Relaxed structures: Al3Sc(111) on Al-ended Ti2AlC(0001) (211 MAX structure)

The metal film is strained to fit the substrate, and the learned potential PET-MAD placed it. DFT then relaxed the substrate's upper half and the film's two nearest planes, with the rest of the film rigid.

The substrate's slab alone (26 Al, 26 C and 52 Ti atoms), relaxed in r2SCAN+rVV10:
104
Lattice="-3.0494 10.5635 0 -10.673 2.6409 0 0 0 32.0175" pbc="T T F"
Ti -6.099 1.761 5.5
Ti -3.05 1.761 5.5
Ti -10.674 4.401 5.5
Ti -7.624 4.401 5.5
Ti -4.575 4.401 5.5
Ti -1.525 4.401 5.5
Ti -9.149 7.042 5.5
Ti -6.099 7.042 5.5
Ti -3.05 7.042 5.5
Ti -10.674 9.683 5.5
Ti -7.624 9.683 5.5
Ti -4.575 9.683 5.5
Ti -12.198 12.324 5.5
C -0.001 0 6.618
C -7.624 2.641 6.618
C -4.575 2.641 6.618
C -1.525 2.641 6.618
C -9.149 5.281 6.618
C -6.099 5.281 6.618
C -3.05 5.281 6.618
C -10.674 7.922 6.618
C -7.624 7.922 6.618
C -4.575 7.922 6.618
C -12.198 10.563 6.618
C -9.149 10.563 6.618
C -6.099 10.563 6.618
Ti -1.525 0.88 7.792
Ti -9.149 3.52 7.792
Ti -6.099 3.52 7.792
Ti -3.05 3.52 7.792
Ti -10.674 6.161 7.792
Ti -7.624 6.161 7.792
Ti -4.575 6.161 7.792
Ti -12.198 8.802 7.792
Ti -9.149 8.802 7.792
Ti -6.099 8.802 7.792
Ti -3.05 8.802 7.792
Ti -10.674 11.443 7.792
Ti -7.624 11.443 7.792
Al -6.099 1.761 10.059
Al -3.049 1.761 10.059
Al -10.673 4.401 10.059
Al -7.624 4.401 10.059
Al -4.574 4.401 10.059
Al -1.525 4.401 10.059
Al -9.148 7.042 10.059
Al -6.099 7.042 10.059
Al -3.049 7.042 10.059
Al -10.673 9.683 10.059
Al -7.623 9.683 10.059
Al -4.574 9.683 10.059
Al -12.198 12.324 10.059
Ti -1.525 0.88 12.334
Ti -9.148 3.521 12.334
Ti -6.099 3.521 12.334
Ti -3.049 3.521 12.334
Ti -10.673 6.162 12.334
Ti -7.623 6.162 12.334
Ti -4.574 6.162 12.334
Ti -12.198 8.803 12.334
Ti -9.148 8.803 12.334
Ti -6.099 8.803 12.334
Ti -3.049 8.803 12.334
Ti -10.673 11.444 12.334
Ti -7.624 11.444 12.334
C 0 0 13.472
C -7.624 2.641 13.472
C -4.574 2.641 13.472
C -1.525 2.641 13.472
C -9.149 5.282 13.472
C -6.099 5.282 13.472
C -3.05 5.282 13.472
C -10.673 7.923 13.472
C -7.624 7.923 13.472
C -4.574 7.923 13.472
C -12.198 10.564 13.472
C -9.149 10.564 13.472
C -6.099 10.564 13.472
Ti -6.099 1.761 14.634
Ti -3.05 1.761 14.634
Ti -10.674 4.402 14.634
Ti -7.624 4.402 14.634
Ti -4.575 4.402 14.634
Ti -1.525 4.402 14.634
Ti -9.149 7.043 14.634
Ti -6.099 7.042 14.634
Ti -3.05 7.043 14.634
Ti -10.674 9.683 14.634
Ti -7.624 9.683 14.634
Ti -4.575 9.683 14.634
Ti -12.198 12.324 14.634
Al -1.525 0.88 16.864
Al -9.149 3.521 16.864
Al -6.099 3.521 16.864
Al -3.05 3.521 16.864
Al -10.673 6.162 16.864
Al -7.624 6.162 16.864
Al -4.575 6.162 16.864
Al -12.198 8.803 16.864
Al -9.149 8.803 16.864
Al -6.099 8.803 16.864
Al -3.05 8.803 16.864
Al -10.673 11.444 16.864
Al -7.624 11.444 16.864

The strained film alone (48 Al and 16 Sc atoms), relaxed in r2SCAN+rVV10:
64
Lattice="-3.0494 10.5635 0 -10.673 2.6409 0 0 0 32.0175" pbc="T T F"
Al -5.744 2.849 18.917
Al -11.08 4.17 18.917
Al -3.828 4.841 18.916
Al -6.51 5.504 18.917
Al -9.164 6.161 18.916
Al -11.847 6.825 18.917
Al -7.268 8.131 18.917
Al -12.605 9.451 18.917
Al -5.352 10.122 18.916
Al -8.035 10.786 18.917
Al -10.689 11.443 18.916
Al -13.371 12.107 18.917
Sc -3.073 2.197 19.154
Sc -8.41 3.518 19.154
Sc -4.598 7.479 19.154
Sc -9.934 8.799 19.154
Al -1.912 1.081 21.444
Al -4.62 1.751 21.445
Al -7.249 2.401 21.444
Al -9.957 3.072 21.445
Al -2.686 3.761 21.444
Al -8.023 5.081 21.444
Al -3.437 6.363 21.444
Al -6.145 7.033 21.445
Al -8.774 7.683 21.444
Al -11.482 8.353 21.445
Al -4.211 9.043 21.444
Al -9.547 10.363 21.444
Sc -5.36 4.399 21.5
Sc -10.696 5.719 21.5
Sc -6.885 9.68 21.5
Sc -12.221 11.001 21.5
Al -1.549 2.639 23.875
Al -4.217 3.299 23.875
Al -6.885 3.959 23.875
Al -9.554 4.619 23.875
Sc -2.311 5.28 23.875
Al -4.979 5.94 23.875
Sc -7.648 6.6 23.875
Al -10.316 7.26 23.875
Al -3.074 7.92 23.875
Al -5.742 8.581 23.875
Al -8.41 9.241 23.875
Al -11.078 9.901 23.875
Sc -3.836 10.561 23.875
Al -6.504 11.222 23.875
Sc -9.172 11.882 23.875
Al -11.841 12.542 23.875
Sc -3.074 2.199 26.23
Al -5.742 2.859 26.23
Sc -8.41 3.519 26.23
Al -11.078 4.179 26.23
Al -3.836 4.839 26.23
Al -6.504 5.5 26.23
Al -9.172 6.16 26.23
Al -11.841 6.82 26.23
Sc -4.598 7.48 26.23
Al -7.267 8.14 26.23
Sc -9.935 8.801 26.23
Al -12.603 9.461 26.23
Al -5.361 10.121 26.23
Al -8.029 10.781 26.23
Al -10.697 11.442 26.23
Al -13.365 12.102 26.23
